Relaxed structures from a DFT study of one Pd atom on free-standing monolayer 1T-SnS2 with two S vacancies, one in each face and as close as they can be

They can include metastable forms and reference structures, such as a clean host or a free molecule. Learned potentials proposed many of the starting structures, and made any amorphous part.

A slab (PdS30Sn16), relaxed in r2SCAN+rVV10:
47
Lattice="14.6204 0 0 -7.3102 12.6617 0 0 0 17" pbc="T T F"
S 1.202 2.841 6.459
S 11.542 2.754 6.747
S 4.814 2.733 6.801
S -0.952 5.887 6.849
S 2.825 5.92 6.961
S 9.98 5.911 7.049
S -4.649 12.092 7.046
S 8.284 2.608 7.097
S 6.444 5.925 7.148
S -2.816 8.995 7.077
S 0.955 8.992 7.106
S -0.867 12.102 7.054
Sn 13.723 1.528 7.321
S 2.902 12.024 7.325
S 4.642 9.112 7.407
S 8.12 9.169 7.428
Sn 2.935 1.681 7.936
Sn 0.907 4.732 8.182
Sn 11.884 4.72 8.315
Sn 4.596 4.752 8.438
Sn 6.451 1.569 8.497
Sn 8.251 4.74 8.547
Sn -0.925 7.908 8.459
Sn -2.746 11.103 8.501
Sn 10.095 1.549 8.61
Sn 2.722 7.873 8.616
Sn 10.04 7.921 8.63
Sn 0.903 11.073 8.613
Sn 6.379 7.883 8.842
Sn -6.383 11.096 9.077
Sn 4.473 10.956 9.181
S -0.833 3.349 9.364
Pd 13.647 0.118 9.478
S 2.645 3.484 9.645
S 4.463 0.613 9.804
S 10.142 3.726 9.936
S 0.847 6.677 9.873
S -2.676 6.758 9.912
S 8.156 0.533 10.043
S 6.37 3.679 9.95
S -0.957 9.996 9.98
S 4.462 6.659 10.085
S 8.287 6.766 10.125
S -4.409 9.988 10.176
S 2.53 9.859 10.255
S 11.571 0.542 10.417
S 6.258 9.696 10.542

A slab (PdS30Sn16), relaxed in r2SCAN+rVV10:
47
Lattice="14.6204 0 0 -7.3102 12.6617 0 0 0 17" pbc="T T F"
S 1.165 2.886 6.648
Sn 13.849 1.229 6.85
S 11.724 2.737 6.856
S -0.926 5.858 7.093
S 2.808 5.902 7.107
S 4.566 2.612 7.171
S 8.222 2.617 7.166
S 6.436 5.871 7.214
S 10.048 5.861 7.203
S -2.781 8.983 7.248
S 0.919 8.983 7.237
S -4.562 12.082 7.154
S -0.905 12.126 7.2
S 2.815 12.012 7.271
S 4.603 9.086 7.357
S 8.147 9.186 7.415
Sn 0.933 4.715 8.432
Sn 10.143 1.544 8.522
Sn 2.556 1.577 8.534
Sn -2.64 4.647 8.538
Sn 4.589 4.731 8.586
Sn 8.271 4.725 8.624
Sn 6.378 1.589 8.651
Sn -4.564 7.92 8.732
Sn -0.929 7.904 8.669
Sn 2.712 7.865 8.698
Sn -2.767 11.127 8.662
Sn 0.861 11.084 8.696
Sn 6.409 7.91 8.791
Sn -6.361 11.215 8.992
Sn 4.416 10.929 9.053
Pd -0.033 1.016 9.376
S -0.715 3.402 9.783
S 12.189 0.517 9.861
S 10.181 3.605 10.015
S 2.727 3.72 9.979
S 8.291 0.546 10.087
S 4.49 0.57 10.084
S 6.436 3.704 10.09
S -2.701 6.759 10.101
S 0.886 6.758 10.061
S 4.548 6.797 10.143
S -0.96 10.027 10.138
S 8.267 6.804 10.175
S 2.578 9.928 10.304
S -4.533 10.05 10.255
S 6.329 9.929 10.352

A slab (PdS30Sn16), relaxed in r2SCAN+rVV10:
47
Lattice="14.6204 0 0 -7.3102 12.6617 0 0 0 17" pbc="T T F"
S 1.072 2.723 6.578
S 4.822 2.777 6.71
S 11.724 2.732 6.8
S -0.912 5.857 6.812
Pd 4.224 10.888 6.842
S 2.555 12.406 6.823
S 2.823 5.834 6.853
S 1.001 9.002 6.899
S -4.592 12.127 6.926
S -0.92 12.17 6.889
S 8.277 2.746 6.99
S 10.033 5.92 7.026
S 4.756 8.729 7.009
S -2.768 8.997 6.959
S 6.519 5.911 7.064
S 8.177 9.235 7.37
Sn 13.676 1.441 7.867
Sn 2.969 1.706 7.871
Sn 0.941 4.712 8.168
Sn -2.69 4.76 8.329
Sn -0.871 7.934 8.331
Sn 0.923 11.131 8.338
Sn 6.467 1.618 8.369
Sn 4.635 4.785 8.359
Sn 2.776 7.879 8.397
Sn -2.72 11.127 8.374
Sn 10.07 1.643 8.467
Sn 8.272 4.786 8.509
Sn -4.521 7.971 8.554
Sn 6.453 7.915 8.704
Sn -6.307 11.245 9.022
Sn 4.531 11.054 9.309
S -0.807 3.482 9.541
S 2.721 3.529 9.613
S 4.505 0.635 9.708
S 0.927 6.765 9.751
S -0.867 10.052 9.795
S 8.202 0.556 9.873
S 6.391 3.691 9.882
S 10.146 3.736 9.907
S -2.616 6.82 9.854
S 4.522 6.744 9.958
S 11.79 0.649 10.094
S 8.313 6.846 10.065
S 2.525 9.918 10.05
S -4.308 10.004 10.082
S 6.272 9.811 10.422

A slab (PdS30Sn16), relaxed in r2SCAN+rVV10:
47
Lattice="14.6204 0 0 -7.3102 12.6617 0 0 0 17" pbc="T T F"
S -4.459 12.163 6.645
S 4.729 2.753 6.69
S 8.178 8.973 6.746
S -2.722 8.922 6.826
S 8.321 2.632 6.936
S 10.113 5.739 6.9
S 2.685 5.774 6.912
S 6.411 5.865 6.86
S 0.878 8.959 6.909
S 4.566 9.08 6.915
S -0.856 12.14 6.854
S -0.91 5.665 6.987
S 2.719 12.178 7.02
S 0.762 2.384 7.137
S 12.029 2.337 7.222
Pd 13.753 0.557 7.627
Sn 2.943 1.66 7.94
Sn 8.086 11.136 8.011
Sn -2.751 11.085 8.207
Sn 6.446 1.603 8.296
Sn 4.585 4.816 8.301
Sn 8.234 4.777 8.327
Sn 10.038 7.932 8.269
Sn 2.739 7.953 8.347
Sn 6.361 7.981 8.336
Sn -0.923 7.88 8.376
Sn 0.912 11.071 8.413
Sn 11.911 4.628 8.466
Sn 0.895 4.668 8.478
Sn 4.66 11.259 8.467
Sn 10.062 1.569 8.566
S 4.444 0.577 9.639
S -4.722 10.218 9.586
S 2.806 3.587 9.726
S 6.376 3.715 9.76
S -2.796 6.909 9.799
S 0.927 6.868 9.833
S 4.567 6.867 9.798
S 8.224 6.92 9.751
S -0.998 10.043 9.785
S 2.758 10.032 9.828
S 6.433 10.012 9.845
S 8.095 0.539 9.889
S 10.003 3.75 9.906
S -0.927 3.897 10.147
Sn -0.695 1.301 10.154
S 11.525 0.453 10.355

A slab (PdS30Sn16), relaxed in r2SCAN+rVV10:
47
Lattice="14.6204 0 0 -7.3102 12.6617 0 0 0 17" pbc="T T F"
S 0.966 2.859 6.762
S -4.353 12.075 6.762
S 11.764 2.64 6.985
S -0.931 5.824 7.024
S -2.734 8.948 7.023
S 8.165 8.873 6.981
S 10.02 5.787 7.072
S 2.811 5.86 7.07
S 0.949 8.992 7.104
S -0.831 12.17 7.072
S 8.235 2.619 7.189
S 6.384 5.825 7.188
S 4.544 9.063 7.236
S 2.808 12.069 7.238
S 4.512 2.607 7.256
Sn -6.145 11.073 8.049
Sn -0.794 1.808 8.052
Sn 0.955 4.768 8.437
Sn -2.706 11.108 8.438
Sn -2.741 4.771 8.5
Sn -4.552 7.907 8.497
Sn -0.925 7.91 8.5
Sn 6.396 1.59 8.642
Sn 4.572 4.748 8.641
Sn 8.219 4.748 8.613
Sn 2.697 7.856 8.601
Sn 0.84 11.072 8.604
Sn 10.097 1.55 8.666
Sn 6.388 7.972 8.664
Sn 2.658 1.537 8.755
Sn 4.268 10.908 8.942
Pd 6.529 12.213 9.171
S -0.875 3.58 9.829
S -4.652 10.116 9.826
S 10.118 3.718 10.035
S 0.843 6.796 9.984
S -2.757 6.853 9.982
S 8.277 6.907 10.033
S -1.005 9.997 9.985
S 4.704 0.405 10.072
S 8.248 0.509 10.089
S 6.423 3.711 10.109
S 2.701 3.876 10.072
S 4.563 6.892 10.087
S 11.841 0.427 10.238
S 2.482 9.876 10.221
S 6.29 10.042 10.234

A slab (PdS30Sn16), relaxed in r2SCAN+rVV10:
47
Lattice="14.6204 0 0 -7.3102 12.6617 0 0 0 17" pbc="T T F"
S 0.868 2.736 6.821
S -4.51 12.049 6.821
S 11.724 2.674 6.91
S 8.178 8.814 6.908
S -0.933 5.819 6.989
S 10.017 5.785 7.012
S 2.782 5.856 7.01
S -2.739 8.948 6.99
S 0.992 9.017 7.048
S -0.852 12.148 7.011
S 8.176 2.606 7.094
S 6.343 5.782 7.094
Pd 5.899 11.845 7.134
S 4.409 2.549 7.217
S 4.65 9.196 7.205
S 2.974 12.093 7.207
Sn 13.646 1.601 8.076
Sn 8.21 11.015 8.071
Sn 0.92 4.716 8.398
Sn 11.869 4.754 8.449
Sn 10.051 7.903 8.45
Sn -2.769 11.105 8.398
Sn 8.192 4.731 8.518
Sn -0.918 7.914 8.46
Sn 2.728 7.89 8.529
Sn 0.883 11.084 8.529
Sn 6.343 1.571 8.56
Sn 10.056 1.576 8.561
Sn 4.529 4.713 8.559
Sn 6.391 7.925 8.561
Sn 2.562 1.483 8.767
Sn 4.485 11.033 9.14
S -0.906 3.509 9.782
S -4.728 10.127 9.781
S -2.761 6.848 9.931
S 0.865 6.819 9.913
S -0.976 10.006 9.913
S 4.689 0.389 10.031
S 8.254 0.509 9.996
S 6.393 3.694 10.022
S 10.071 3.713 9.959
S 2.68 3.875 10.031
S 4.566 6.9 9.995
S 8.25 6.869 9.96
S 11.964 0.651 10.093
S 6.543 10.04 10.093
S 2.574 9.93 10.179

A slab (PdS30Sn16), relaxed in r2SCAN+rVV10:
47
Lattice="14.6204 0 0 -7.3102 12.6617 0 0 0 17" pbc="T T F"
S -4.442 12.228 6.582
S 4.793 2.786 6.714
S 4.692 8.675 6.829
S 8.207 8.787 6.803
S -2.715 8.944 6.815
Pd 4.219 10.88 6.84
S 0.877 2.621 6.924
S 2.749 5.78 6.891
S 0.965 9.028 6.901
S -0.868 12.19 6.855
S 10.123 5.729 7.027
S -0.924 5.767 6.96
S 6.495 5.795 6.993
S 2.609 12.415 7.01
S 8.356 2.689 7.066
S 12.068 2.464 7.37
Sn 2.939 1.716 7.878
Sn 8.066 11.122 7.869
Sn -2.78 11.12 8.171
Sn -0.895 7.94 8.334
Sn 2.769 7.894 8.339
Sn -4.554 7.952 8.331
Sn 6.441 1.621 8.363
Sn 0.943 4.742 8.374
Sn 4.614 4.791 8.372
Sn 0.88 11.126 8.399
Sn 8.259 4.769 8.51
Sn 6.437 7.898 8.472
Sn -2.688 4.76 8.555
Sn 10.061 1.63 8.704
Sn -0.744 1.576 9.02
Sn 4.51 11.056 9.307
S -4.719 10.221 9.544
S 4.398 0.591 9.616
S 2.779 3.582 9.71
S 0.941 6.884 9.797
S -1.008 10.081 9.754
S 6.37 3.688 9.885
S 4.56 6.824 9.876
S 8.288 6.917 9.909
S -2.733 6.985 9.856
S 8.084 0.543 9.959
S 10.064 3.773 10.065
S -0.821 3.927 10.082
S 2.521 9.891 10.05
S 6.437 9.884 10.099
S 11.621 0.527 10.418
